Relaxed point defects in Al10Ge2O19 (Cmc21)

Each is one defect in a periodic cell, named by the atoms that it adds and removes. Nearby atoms may have rearranged, and its site needn't be the most stable one. Unless it was free, the lattice is the bulk crystal's, which may come from another functional.

Al in place of one O atom (Al41Ge8O75, charge -3), loosely relaxed in r2SCAN:
124
Lattice="5.8657 0 7.7546 -5.8657 0 7.7546 2.9329 -15.2529 0" pbc="T T T"
O 0.008 -0.917 0.825
O 3.035 -12.93 1.085
Al 1.498 -9.528 1.512
O 2.936 -10.544 2.068
O 0.054 -2.969 2.16
Al 2.914 -12.187 2.686
O 1.491 -8.562 3.134
Ge 2.963 -7.326 3.111
O -1.505 -0.971 3.061
O 1.51 -0.927 3.05
O 1.467 -12.502 3.564
O 4.371 -12.474 3.585
O -1.442 -4.714 3.679
O 1.559 -4.737 3.737
Ge 0.065 -3.728 3.742
Al 3.036 -1.049 3.93
Al 0.003 -0.737 3.892
Al 0.017 -8.442 4.019
O 6.001 -14.472 4.459
O -0.008 -14.441 4.641
O 2.931 -14.484 4.716
O 0.02 -6.878 4.873
O 2.951 -6.85 4.913
O 0.037 -2.285 4.895
Al 1.452 -13.399 5.239
Al 4.363 -13.391 5.236
O 3.05 -2.148 5.218
O -3.025 -2.046 5.211
Al -1.526 -5.706 5.285
Al 1.538 -5.724 5.381
Al 4.374 -5.644 5.383
O 2.931 -12.216 5.741
O -0.093 -9.229 5.662
O 5.969 -9.223 5.685
O -0.005 -12.265 5.835
O 5.867 -12.277 5.795
O 0.02 -4.638 5.76
O -2.95 -4.751 5.917
O 2.928 -4.818 6.256
Al -2.986 -3.099 6.539
Al 0.022 -3.034 6.547
Al 0.004 -10.763 6.633
Al 2.972 -3.068 6.646
Al 5.87 -10.784 6.663
Ge -0.058 -7.762 6.816
Ge 5.923 -7.75 6.846
O -1.535 -6.789 6.826
O -1.466 -14.314 6.871
O 4.396 -14.272 6.925
O 7.312 -14.347 6.893
O 1.462 -14.193 6.992
O 1.385 -6.726 7.018
O 4.474 -6.724 7.031
O -1.474 -2.92 7.38
Ge 2.953 -11.759 7.506
O 1.505 -10.479 7.519
O 4.375 -10.458 7.532
O 1.458 -2.829 7.464
Ge -2.926 -11.72 7.581
O 7.348 -10.653 7.649
O -1.48 -10.637 7.622
O -4.35 -2.945 7.636
O 4.394 -2.929 7.648
Al -0.032 -14.515 7.874
Al 2.941 -14.509 7.931
Al 5.874 -14.442 7.923
Al 2.931 -6.745 7.873
Al -2.939 -6.758 7.951
O -0.048 -8.567 8.41
O 5.923 -8.559 8.433
O -0.044 -0.934 8.424
O -2.888 -0.892 8.484
O -2.929 -8.42 8.594
O 2.898 -0.817 8.564
O 2.92 -8.337 8.758
O -2.92 -5.295 8.799
Al -1.456 -2.008 8.937
O 5.761 -13.115 8.992
Al 1.433 -1.885 9.138
Al 1.442 -9.605 9.155
Al 4.441 -9.6 9.185
Al -1.5 -9.528 9.238
Al -4.346 -1.878 9.19
Al 4.339 -1.866 9.19
O 0.166 -13.612 9.409
O 2.915 -5.984 9.519
O 2.786 -13.877 9.612
O -0.057 -3.066 9.622
O 2.931 -10.566 9.814
O 2.885 -2.969 9.764
O 0.007 -10.563 9.852
O 5.868 -10.475 9.975
O -2.808 -2.797 9.986
Al 3.012 -12.258 10.347
Al -2.867 -4.533 10.331
Al -0.062 -12.191 10.429
Al 5.87 -12.208 10.418
Ge 2.913 -7.507 10.611
Al 2.862 -4.471 10.55
Al 1.399 -14.376 10.65
O 4.441 -8.446 10.749
O 1.4 -8.478 10.757
O -1.442 -8.602 10.888
O 1.37 -1.03 10.855
O 1.477 -12.512 11.293
O 4.402 -12.369 11.378
O 1.344 -4.709 11.419
Ge -0.119 -3.47 11.405
O -1.494 -4.785 11.469
Al -0.009 -8.386 11.822
Al 2.879 -0.829 11.769
Al -0.031 -0.946 11.952
O 2.91 -6.696 12.2
O 2.855 -14.402 12.343
O -0.028 -6.832 12.66
Al 4.45 -13.374 12.951
Al 1.437 -5.614 13.044
Al 1.444 -13.36 13.106
O 2.913 -12.296 13.664
O -0.017 -4.565 13.682
O 0.027 -1.374 13.684
Al 0.016 -2.975 14.503
O 1.53 -6.777 14.587
Al 0 -0.019 14.853

Al in place of one O atom (Al41Ge8O75, charge +2, atomic moments summing to 0.5 μB), loosely relaxed in r2SCAN:
124
Lattice="5.8657 0 7.7546 -5.8657 0 7.7546 2.9329 -15.2529 0" pbc="T T T"
O -0.013 -0.79 0.809
O 2.932 -13.002 1.005
Al 1.473 -9.586 1.522
O 2.93 -10.642 2.015
O -0.036 -2.996 1.959
Al 2.926 -12.266 2.687
Ge 2.921 -7.264 2.893
O 1.505 -8.452 3.045
O -1.497 -1.056 3.013
O 1.464 -1.086 3.031
O 1.484 -12.521 3.592
O 4.367 -12.517 3.593
Ge -0.103 -3.618 3.587
O -1.498 -4.691 3.743
O 1.388 -4.576 3.821
Al 2.872 -3.623 3.776
Al -0.035 -0.736 3.886
Al 0.061 -8.49 4.034
Al 2.913 -0.737 3.953
O -0.026 -14.495 4.591
O 2.915 -6.671 4.633
O 2.932 -14.488 4.675
O 5.854 -14.461 4.662
O 0.019 -6.898 4.889
O -0.041 -2.323 4.884
O 2.929 -2.28 4.911
Al 1.416 -13.469 5.213
Al 4.41 -13.417 5.238
O -2.869 -2.103 5.187
Al -1.499 -5.741 5.372
Al 1.449 -5.719 5.386
Al 4.347 -5.728 5.382
O 0.052 -9.282 5.689
O 5.824 -9.231 5.729
O 0.009 -12.339 5.829
O 5.843 -12.291 5.823
O 2.919 -12.344 5.948
O -0.05 -4.724 5.987
O 2.912 -4.655 5.993
O -2.932 -4.791 6.124
Al -2.971 -3.067 6.546
Al -0.052 -3.069 6.531
Al 2.908 -2.968 6.566
Al 0.007 -10.854 6.65
Al 5.851 -10.822 6.671
Ge 0.015 -7.827 6.838
O -1.467 -14.365 6.856
O 1.444 -14.401 6.869
O 4.408 -14.355 6.877
O 7.312 -14.331 6.861
Ge 5.862 -7.775 6.889
O -1.506 -6.882 6.881
O 1.494 -6.783 6.967
O 4.371 -6.738 6.988
O 1.396 -2.686 7.389
O 4.4 -2.691 7.394
O -4.414 -2.829 7.505
Ge 2.929 -11.656 7.561
Ge -2.939 -11.625 7.561
O -1.452 -10.636 7.644
O -1.486 -2.986 7.63
Al -2.944 -14.52 7.744
Al 2.929 -14.532 7.745
O 1.468 -10.631 7.66
O 4.379 -10.614 7.667
O 7.314 -10.622 7.657
Al -0.022 -14.429 7.838
Al 5.867 -14.366 7.859
Al -2.893 -6.917 7.978
Al 2.923 -6.916 7.983
O 0.014 -8.604 8.437
O 5.842 -8.598 8.457
O -2.969 -0.838 8.516
O 2.944 -0.757 8.509
O -2.933 -8.532 8.6
O 0.005 -0.823 8.578
O 2.918 -13.016 8.776
O 2.922 -8.447 8.824
O 0.003 -13.22 9.03
O 5.846 -13.092 8.982
Al 1.566 -1.775 9.039
Al -1.622 -4.241 9.09
Al -4.444 -1.808 9.069
Al 4.355 -1.8 9.074
Al -1.504 -1.614 9.134
Al -1.474 -9.591 9.269
Al 1.415 -9.644 9.287
Al 4.425 -9.635 9.297
O 2.909 -6.069 9.585
O 2.901 -3.037 9.564
O 2.922 -10.636 9.798
O -0.195 -3.217 9.78
O -2.837 -3.102 9.814
O -0.032 -10.501 10.041
O 5.882 -10.46 10.09
Al -0.019 -12.265 10.435
Al 5.868 -12.239 10.45
Al 2.924 -12.271 10.462
Al 2.921 -4.488 10.457
Ge 2.913 -7.553 10.747
O 4.421 -8.491 10.849
O -1.5 -8.435 10.805
O 1.451 -1.151 10.775
O -1.467 -0.974 10.804
O 1.405 -8.496 10.85
O 1.466 -12.492 11.351
O 4.381 -12.48 11.354
O 1.485 -4.68 11.503
O -1.49 -4.624 11.5
Ge 0.05 -3.66 11.535
Al 0.027 -0.695 11.665
Al -0.076 -8.45 11.825
Al 2.924 -0.866 11.757
O 2.912 -6.695 12.315
O 2.93 -14.432 12.406
O -0.015 -6.864 12.683
O -0.01 -2.249 12.669
Al 1.432 -13.392 12.994
Al 4.435 -13.431 12.975
Al 1.504 -5.722 13.144
O -0.006 -4.612 13.567
O 2.928 -12.31 13.696
Al 0.005 -3.012 14.336
O 1.475 -6.749 14.75

Al in place of one O atom (Al41Ge8O75, charge +4, atomic moments summing to 0.4 μB), loosely relaxed in r2SCAN:
124
Lattice="5.8657 0 7.7546 -5.8657 0 7.7546 2.9329 -15.2529 0" pbc="T T T"
O 2.983 -12.965 0.989
O 0.083 -0.733 1.005
Al 1.458 -9.587 1.484
O 2.954 -10.588 1.975
O 0.065 -2.841 2.229
Al 2.924 -12.2 2.65
O 1.46 -8.47 3.048
Ge 2.964 -7.503 2.959
O -1.594 -0.922 2.977
O 1.65 -0.849 3.224
O 1.501 -12.549 3.55
O 4.386 -12.388 3.566
O -1.451 -4.659 3.742
Al -0.067 -0.697 3.66
O 1.51 -4.653 3.771
Ge 0.028 -3.653 3.808
Al 0.018 -8.401 4.051
O 5.931 -14.437 4.458
O 3.048 -14.49 4.605
O 2.956 -6.683 4.553
O 0.007 -14.5 4.669
O 0.016 -6.84 4.899
O 0.083 -2.136 4.902
O -3.005 -2.211 5.038
Al 1.431 -13.47 5.197
Al 4.391 -13.234 5.174
Al 2.115 -0.592 5.151
Al -1.498 -5.686 5.341
Al 1.535 -5.675 5.367
Al 4.384 -5.674 5.39
O 2.929 -2.019 5.45
O 0.018 -9.221 5.668
O 5.898 -9.238 5.683
O 0.038 -12.329 5.847
O 5.877 -12.322 5.801
O 0.009 -4.564 5.765
O 2.977 -12.393 5.995
O -2.934 -4.816 6.148
O 2.956 -4.791 6.203
Al -2.968 -3.073 6.481
Al 0.013 -2.973 6.54
O 4.518 -14.652 6.641
Al 0.023 -10.789 6.571
Al 5.901 -10.808 6.621
Ge 0.016 -7.757 6.826
Al 2.948 -3.092 6.782
O 1.493 -14.386 6.86
O 7.354 -14.371 6.853
O -1.423 -14.346 6.918
Ge 5.887 -7.78 6.852
O -1.464 -6.761 6.926
O 1.5 -6.767 6.934
O 4.404 -6.789 6.944
O -1.483 -2.767 7.375
Ge -2.902 -11.607 7.519
O -4.392 -2.676 7.461
Ge 2.966 -11.606 7.594
O -1.439 -10.593 7.592
O 1.491 -10.601 7.573
O 4.423 -10.579 7.579
O 7.372 -10.587 7.597
O 1.38 -2.853 7.571
O 4.498 -2.826 7.588
Al 3.002 -14.602 7.688
Al -2.913 -14.547 7.793
Al 0.049 -14.466 7.805
Al 5.923 -14.49 7.86
Al -2.913 -6.812 7.935
Al 2.95 -6.822 7.942
O 0.023 -8.58 8.407
O 5.891 -8.596 8.432
O 2.922 -0.85 8.478
O -0.044 -0.826 8.578
O 2.967 -13.066 8.707
O -2.902 -8.377 8.776
O 2.95 -8.403 8.78
O -2.835 -0.727 8.822
O 5.783 -13.157 8.9
Al -1.446 -2.013 8.982
Al -1.421 -9.568 9.208
Al 1.461 -9.584 9.192
Al 4.471 -9.608 9.231
Al -4.37 -1.938 9.158
Al 1.494 -1.834 9.155
Al 4.341 -1.844 9.15
O 0.036 -13.592 9.401
O 2.958 -10.69 9.635
O -2.907 -6.017 9.572
O 2.945 -6.03 9.575
O -2.892 -2.981 9.68
O 2.911 -2.988 9.686
O 0.025 -10.531 9.891
O -0.105 -2.859 9.936
O 5.901 -10.525 9.974
Al 2.993 -12.295 10.409
Al 5.884 -12.283 10.37
Al 0.094 -15.063 10.473
Al 0.04 -12.159 10.482
Al -2.909 -4.474 10.522
Al 2.934 -4.461 10.524
Ge 2.945 -7.519 10.698
O -1.404 -8.489 10.806
O 1.458 -8.524 10.805
O 4.436 -8.511 10.808
O 1.425 -0.924 10.758
O 4.426 -12.499 11.328
O 1.532 -12.444 11.337
O -1.472 -4.673 11.539
O 1.449 -4.676 11.488
Ge -0.011 -3.655 11.521
Al -0.056 -0.71 11.626
Al 0.027 -8.394 11.827
Al 2.864 -0.852 11.763
O 2.94 -6.683 12.28
O 2.93 -14.44 12.402
O -0.121 -2.219 12.642
O 0.016 -6.839 12.659
Al 1.525 -13.384 12.998
Al 4.467 -13.442 12.961
Al 1.503 -5.689 13.111
O 0.03 -4.588 13.595
O 2.969 -12.323 13.674
Al 0.006 -2.968 14.321
O 1.503 -6.789 14.687

Al in place of one O atom (Al41Ge8O75, charge -2, atomic moments summing to 0.8 μB), loosely relaxed in r2SCAN:
124
Lattice="5.8657 0 7.7546 -5.8657 0 7.7546 2.9329 -15.2529 0" pbc="T T T"
O 0.012 -0.917 0.808
O 3.037 -12.911 1.086
Al 1.483 -9.554 1.499
O 2.934 -10.525 2.096
O 0.049 -2.973 2.153
Al 2.914 -12.184 2.69
O 1.473 -8.504 3.099
Ge 2.98 -7.438 3.08
O -1.494 -0.966 3.051
O 1.513 -0.939 3.051
O 1.466 -12.498 3.564
O 4.372 -12.464 3.588
O -1.46 -4.691 3.71
O 1.534 -4.702 3.767
Ge 0.037 -3.69 3.75
Al 3.035 -1.037 3.942
Al 0.006 -0.721 3.891
Al -0.002 -8.433 4.02
O 6.017 -14.473 4.44
O -0.005 -14.45 4.64
O 2.936 -14.469 4.714
O 2.939 -6.789 4.78
O 0.007 -6.871 4.878
O 0.03 -2.266 4.911
Al 1.449 -13.399 5.235
Al 4.353 -13.371 5.241
O 3.055 -2.188 5.184
O -3.015 -2.078 5.174
Al -1.524 -5.69 5.304
Al 1.516 -5.7 5.38
Al 4.39 -5.63 5.373
O 2.928 -12.202 5.747
O -0.085 -9.229 5.655
O 5.964 -9.23 5.682
O -0.01 -12.265 5.823
O 5.87 -12.277 5.784
O 0.008 -4.632 5.788
O -2.957 -4.78 6.001
O 2.934 -4.837 6.245
Al -2.988 -3.084 6.528
Al 0.005 -10.77 6.628
Al 2.976 -3.08 6.632
Al 0.019 -3.017 6.568
Al 5.869 -10.798 6.668
Ge -0.047 -7.769 6.814
Ge 5.905 -7.766 6.843
O -1.471 -14.3 6.868
O 4.397 -14.256 6.922
O 7.316 -14.339 6.883
O -1.522 -6.777 6.858
O 1.461 -14.183 6.987
O 1.421 -6.761 6.974
O 4.433 -6.769 6.975
O -1.488 -2.948 7.396
Ge 2.949 -11.756 7.512
O 1.498 -10.478 7.524
O 4.381 -10.457 7.542
O 1.473 -2.841 7.462
Ge -2.927 -11.732 7.56
O -1.487 -10.628 7.617
O 7.357 -10.639 7.648
O -4.345 -2.968 7.642
O 4.393 -2.927 7.637
Al -0.036 -14.505 7.864
Al 2.94 -14.522 7.914
Al 5.878 -14.423 7.917
Al -2.95 -6.789 7.919
Al 2.932 -6.748 7.888
O -0.047 -8.562 8.412
O 5.921 -8.554 8.438
O -0.038 -0.953 8.38
O -2.888 -0.887 8.472
O 2.9 -0.8 8.558
O -2.921 -8.398 8.665
O 2.92 -8.334 8.766
Al -1.451 -1.996 8.93
O 5.772 -13.072 8.965
Al 1.444 -1.879 9.124
Al -1.482 -9.561 9.223
Al 1.452 -9.606 9.159
Al 4.433 -9.6 9.193
O -2.996 -5.614 9.158
Al -4.355 -1.865 9.177
Al 4.339 -1.853 9.176
O 0.157 -13.603 9.398
O 2.924 -5.976 9.524
O 2.781 -13.901 9.598
O -0.053 -3.062 9.619
O 2.933 -10.565 9.819
O 2.891 -2.957 9.754
O 0.006 -10.553 9.865
O -2.815 -2.805 9.94
O 5.874 -10.453 10.006
Al 3.015 -12.274 10.322
Al -0.06 -12.192 10.431
Al 5.871 -12.205 10.417
Al -2.887 -4.457 10.441
Al 2.866 -4.452 10.546
Al 1.384 -14.379 10.628
Ge 2.914 -7.492 10.624
O 4.435 -8.435 10.75
O 1.407 -8.473 10.758
O 1.373 -1.026 10.841
O -1.422 -8.586 10.876
O 1.483 -12.52 11.276
O 4.402 -12.381 11.361
O 1.363 -4.702 11.433
Ge -0.093 -3.455 11.4
O -1.48 -4.777 11.474
Al 0.017 -8.387 11.829
Al 2.885 -0.832 11.752
Al -0.02 -0.931 11.943
O 2.913 -6.692 12.222
O 2.866 -14.401 12.348
O -0.023 -6.831 12.652
Al 4.45 -13.381 12.937
Al 1.438 -5.612 13.05
Al 1.449 -13.361 13.09
O 2.91 -12.282 13.644
O -0.013 -4.574 13.694
O 0.041 -1.379 13.674
Al 0.018 -2.974 14.502
O 1.514 -6.786 14.598
Al 0.001 -0.017 14.833

Al in place of one Ge atom (Al41Ge7O76, charge -1), relaxed in r2SCAN:
124
Lattice="5.8657 0 7.7546 -5.8657 0 7.7546 2.9329 -15.2529 0" pbc="T T T"
O 0.006 -0.791 0.816
O 2.933 -12.979 1.001
Al 1.465 -9.57 1.562
O -0.002 -2.985 1.998
O 2.932 -10.611 2.078
Al 2.932 -12.259 2.68
Al 2.932 -4.487 2.757
Al 2.933 -7.476 3.039
O -1.473 -0.968 3.002
O 1.476 -0.99 3.012
O 1.448 -8.442 3.087
O 1.481 -12.521 3.565
O 4.383 -12.523 3.565
Ge 0.009 -3.61 3.627
O -1.441 -4.662 3.772
O 1.453 -4.651 3.779
Al 0 -0.723 3.879
Al 2.932 -0.859 3.995
Al 0.031 -8.432 4.08
O -0.004 -14.479 4.634
O 5.869 -14.485 4.634
O 2.933 -6.624 4.59
O 2.933 -14.466 4.685
O -0.007 -2.293 4.875
O -0.013 -6.88 4.959
O -2.932 -2.151 5.072
O 2.931 -2.149 5.112
Al 4.44 -13.45 5.205
Al 1.423 -13.447 5.206
Al -1.491 -5.653 5.414
Al 1.52 -5.67 5.399
Al 4.344 -5.67 5.399
O -0.012 -9.255 5.719
O 5.874 -9.256 5.721
O 0.001 -12.269 5.783
O 5.863 -12.273 5.785
O 2.931 -12.27 5.869
O 0.009 -4.677 5.945
O -2.934 -4.753 6.142
O 2.931 -4.775 6.242
Al -2.934 -2.992 6.54
Al 0.001 -3.021 6.552
Al 2.93 -2.998 6.574
Al -0.007 -10.828 6.676
Al 5.87 -10.831 6.677
O -1.457 -14.286 6.88
O 1.459 -14.281 6.88
O 4.402 -14.279 6.882
O 7.325 -14.286 6.881
Ge -0.015 -7.771 6.857
Ge 5.878 -7.77 6.856
O -1.51 -6.79 6.975
O 1.485 -6.801 6.975
O 4.378 -6.799 6.976
O -4.421 -2.745 7.439
O -1.447 -2.744 7.439
Ge -2.934 -11.642 7.525
Ge 2.931 -11.645 7.496
O 1.436 -2.738 7.455
O 4.425 -2.74 7.455
O 1.486 -10.591 7.648
O 4.376 -10.591 7.647
O -1.477 -10.608 7.668
O 7.341 -10.608 7.668
Al -2.932 -14.54 7.754
Al 2.93 -14.535 7.759
Al 0 -14.414 7.861
Al 5.864 -14.405 7.857
Al -2.933 -6.865 8.029
Al 2.931 -6.797 7.97
O -0.001 -8.597 8.444
O 5.864 -8.596 8.443
O -2.933 -0.781 8.515
O 2.931 -0.771 8.512
O -0.008 -0.786 8.574
O 2.931 -12.956 8.749
O -2.936 -8.452 8.759
O 2.932 -8.366 8.826
O 0.009 -13.103 8.957
O 5.857 -13.093 8.952
Al -4.357 -1.823 9.09
Al -1.51 -1.823 9.091
Al 1.5 -1.805 9.089
Al 4.363 -1.806 9.088
Al -1.468 -9.571 9.318
Al 1.433 -9.593 9.282
Al 4.43 -9.593 9.282
O -2.933 -6.041 9.606
O 2.931 -5.991 9.604
O -2.935 -3.006 9.661
O 2.931 -2.978 9.665
O 2.931 -10.573 9.823
O 0.001 -2.985 9.753
O 0.002 -10.483 10.048
O 5.86 -10.479 10.052
Al 0 -12.253 10.42
Al 2.932 -12.232 10.43
Al 5.864 -12.25 10.42
Al 2.932 -4.415 10.562
Ge 2.931 -7.482 10.736
O 1.43 -8.453 10.843
O 4.432 -8.452 10.843
O -1.449 -8.446 10.842
O -1.477 -0.992 10.768
O 1.469 -0.97 10.759
O 1.487 -12.505 11.322
O 4.377 -12.505 11.321
Ge -0.011 -3.607 11.383
O 1.44 -4.66 11.527
O -1.456 -4.648 11.535
Al -0.003 -0.719 11.636
Al 2.931 -0.842 11.731
Al -0.034 -8.433 11.836
O 2.932 -6.657 12.323
O 2.931 -14.46 12.44
O 0.004 -2.29 12.632
O 0.012 -6.88 12.714
Al 1.428 -13.443 12.965
Al 4.436 -13.44 12.966
Al 1.488 -5.653 13.169
O 2.933 -12.27 13.646
O -0.012 -4.676 13.701
Al -0.004 -3.02 14.308
O 1.508 -6.79 14.731

Ge in place of one O atom (Al40Ge9O75, charge +2), loosely relaxed in r2SCAN:
124
Lattice="5.8657 0 7.7546 -5.8657 0 7.7546 2.9329 -15.2529 0" pbc="T T T"
O -0.007 -0.812 0.824
O 2.955 -13.031 1.021
Ge 1.466 -4.382 1.261
Al 1.497 -9.611 1.529
O 2.948 -10.67 2.037
O 0.1 -3.133 2.057
Al 2.948 -12.293 2.701
Ge 2.984 -7.237 2.853
O 1.535 -8.41 3.02
O -1.461 -1.116 3.022
O 1.46 -0.961 3.046
O 1.498 -12.511 3.599
O 4.401 -12.525 3.594
Al 2.955 -3.632 3.749
O -1.503 -4.697 3.754
O 1.448 -4.62 3.778
Ge -0.084 -3.652 3.806
Al -0.032 -0.694 3.91
Al 2.944 -0.745 3.949
Al 0.098 -8.494 4.027
O 0.021 -14.497 4.608
O 2.967 -6.653 4.6
O 5.89 -14.476 4.668
O 2.941 -14.447 4.681
O 0.029 -6.902 4.933
O 2.92 -2.295 4.893
O -0.005 -2.243 4.929
Al 1.435 -13.441 5.222
Al 4.442 -13.409 5.238
O -2.989 -2.124 5.15
Al -1.513 -5.728 5.398
Al 1.515 -5.742 5.375
Al 4.41 -5.703 5.391
O 0.055 -9.274 5.697
O 5.834 -9.266 5.707
O 0.016 -12.331 5.827
O 5.875 -12.3 5.817
O -0.017 -4.624 5.824
O 2.945 -12.303 5.928
O 2.94 -4.663 5.998
O -2.936 -4.78 6.149
Al -2.909 -3.044 6.54
Al -0.016 -3.019 6.589
Al 2.944 -2.969 6.553
Al 0.026 -10.854 6.66
Al 5.869 -10.841 6.676
Ge 0.03 -7.808 6.846
O -1.437 -14.395 6.871
O 1.475 -14.35 6.869
O 4.426 -14.317 6.875
O 7.324 -14.35 6.878
Ge 5.858 -7.809 6.857
O -1.462 -6.787 6.971
O 1.507 -6.753 6.974
O 4.374 -6.771 6.978
O 1.46 -2.694 7.393
O 4.45 -2.681 7.383
Ge 2.95 -11.648 7.548
O -1.465 -2.812 7.504
Ge -2.92 -11.654 7.574
O -4.412 -2.879 7.58
Al -2.927 -14.529 7.741
Al 2.952 -14.51 7.75
O -1.424 -10.68 7.667
O 7.323 -10.666 7.675
O 1.491 -10.624 7.668
O 4.404 -10.615 7.68
Al 0.025 -14.412 7.844
Al 5.873 -14.361 7.871
Al -2.914 -7.05 7.947
Al 2.94 -6.909 7.989
O 0.03 -8.613 8.429
O 5.865 -8.613 8.441
O -2.906 -8.645 8.539
O -2.89 -0.82 8.526
O 2.93 -0.756 8.512
O 0.026 -0.78 8.562
O 2.941 -12.989 8.774
O 2.939 -8.441 8.82
O 0.022 -13.199 9.029
O 5.874 -13.078 8.987
Al -1.41 -1.777 9.046
Al 1.522 -1.796 9.07
Al 4.314 -1.777 9.052
Al -4.362 -1.608 9.128
Al -1.454 -9.629 9.275
Al 1.446 -9.635 9.29
Al 4.445 -9.623 9.302
O 2.934 -6.06 9.592
O 2.956 -3.029 9.573
O 0.027 -2.994 9.697
O 2.949 -10.613 9.829
O -3.136 -3.116 9.789
O 0.005 -10.493 10.064
O 5.898 -10.44 10.127
Al 0.015 -12.263 10.445
Al 2.949 -12.258 10.462
Al 5.883 -12.234 10.461
Al 2.926 -4.478 10.467
O -1.484 -8.457 10.787
O 1.429 -8.477 10.846
O 4.455 -8.455 10.843
Ge 2.936 -7.537 10.758
O -1.478 -1.1 10.773
O 1.488 -1.046 10.76
Ge 0.087 -3.605 11.327
O 1.499 -12.507 11.355
O 4.396 -12.505 11.357
O 1.481 -4.68 11.509
O -1.405 -4.56 11.569
Al 0.023 -0.721 11.624
Al -0.062 -8.472 11.807
Al 2.932 -0.857 11.751
O 2.933 -6.692 12.337
O 2.935 -14.478 12.42
O 0.023 -2.305 12.616
O -0.007 -6.885 12.675
Al 4.454 -13.457 12.978
Al 1.457 -13.414 12.999
Al 1.497 -5.714 13.153
O 2.952 -12.346 13.711
O 0.04 -4.699 13.748
Al 0.025 -3.028 14.258
O 1.515 -6.853 14.691

Ge in place of one O atom (Al40Ge9O75, charge +4), loosely relaxed in r2SCAN:
124
Lattice="5.8657 0 7.7546 -5.8657 0 7.7546 2.9329 -15.2529 0" pbc="T T T"
O 2.999 -12.866 0.969
O 0.13 -0.471 1.18
Al 1.445 -9.554 1.476
O 2.95 -10.516 1.985
O 0.071 -2.81 2.132
Al 2.928 -12.111 2.642
Al 2.941 -4.479 2.795
Ge 2.959 -7.489 2.941
O 1.449 -8.453 3.038
O -1.536 -0.988 3.017
Al -0.002 -0.236 3.001
O 1.705 -0.867 3.112
O 1.52 -12.623 3.488
O 4.376 -12.368 3.549
O 1.473 -4.581 3.778
O -1.412 -4.55 3.803
Ge 0.047 -3.489 3.778
Al 0.026 -8.376 4.063
O 3.128 -14.556 4.493
O 5.813 -14.433 4.542
O 2.94 -6.642 4.528
O 0.021 -14.501 4.664
O 0.025 -6.824 4.898
O 0.239 -2.155 5.01
Al 4.421 -13.255 5.15
O -3.026 -2.215 5.066
Al 1.694 -0.682 5.063
Al 1.422 -13.461 5.192
Al -1.46 -5.651 5.371
Al 1.523 -5.625 5.373
Al 4.368 -5.644 5.389
O 2.893 -1.822 5.463
O 0.055 -9.199 5.674
O 5.857 -9.22 5.688
O 0.04 -12.292 5.789
O 5.872 -12.301 5.803
O 2.964 -12.404 5.927
O 0.022 -4.634 5.886
O 2.962 -4.698 6.14
O -2.943 -4.823 6.191
Al -2.97 -3.072 6.508
Al 0.033 -10.771 6.554
Al 5.884 -10.789 6.62
Al 0.051 -3.043 6.584
O 4.425 -14.642 6.665
Al 2.943 -2.981 6.711
Ge 0.041 -7.733 6.834
O 1.481 -14.356 6.855
O 7.347 -14.365 6.862
O -1.411 -14.302 6.912
Ge 5.862 -7.759 6.854
O -1.46 -6.774 6.929
O 1.53 -6.751 6.941
O 4.385 -6.753 6.95
O -1.463 -2.829 7.377
Ge 2.957 -11.635 7.536
Ge -2.905 -11.542 7.466
O -4.423 -2.634 7.461
O 1.498 -10.617 7.569
O 4.402 -10.598 7.584
O -1.438 -10.548 7.564
O 7.367 -10.539 7.576
O 1.413 -2.845 7.605
O 4.491 -2.744 7.568
Al 2.969 -14.601 7.722
Al 0.042 -14.537 7.814
Al 5.879 -14.54 7.808
Al -2.911 -14.421 7.767
Al -2.915 -6.775 7.923
Al 2.953 -6.829 7.976
O 0.048 -8.577 8.412
O 5.859 -8.592 8.43
O 2.917 -0.861 8.523
O -0.062 -0.824 8.606
O 2.938 -13.043 8.701
O -2.832 -0.838 8.659
O 2.95 -8.408 8.799
O -2.902 -8.339 8.776
O 5.772 -13.208 8.868
Al -1.438 -2.047 8.951
Al 1.467 -9.601 9.206
Al 4.458 -9.627 9.247
Al -1.409 -9.541 9.202
Al -4.293 -1.935 9.155
Al 4.264 -1.923 9.191
Al 1.48 -1.838 9.181
O 0.058 -13.731 9.46
O -2.93 -5.994 9.569
O 2.981 -6.033 9.607
O 2.95 -10.671 9.686
O -2.868 -3.002 9.687
O 2.895 -3.012 9.732
O 0.022 -10.577 9.857
O 5.911 -10.552 9.946
O -0.099 -2.84 9.948
Al 5.881 -12.318 10.323
Al 2.98 -12.284 10.408
Al 0.031 -12.217 10.461
Ge 0.458 -15.226 10.643
Al 2.96 -4.479 10.579
Ge 2.953 -7.532 10.722
O -1.398 -8.469 10.799
O 1.456 -8.527 10.829
O 4.441 -8.528 10.83
O 1.439 -0.924 10.789
O 1.518 -12.5 11.328
O 4.427 -12.53 11.295
O -1.459 -4.675 11.525
O 1.453 -4.675 11.509
Ge -0.006 -3.655 11.52
Al -0.058 -0.704 11.633
Al 0.017 -8.372 11.837
Al 2.907 -0.867 11.785
O 2.965 -6.638 12.273
O 2.923 -14.445 12.429
O -0.155 -2.216 12.632
O 0.007 -6.823 12.671
Al 4.47 -13.439 12.939
Al 1.49 -13.403 13.014
Al 1.502 -5.682 13.127
O 0.027 -4.574 13.602
O 2.956 -12.316 13.655
Al -0.005 -2.953 14.308
O 1.49 -6.789 14.688
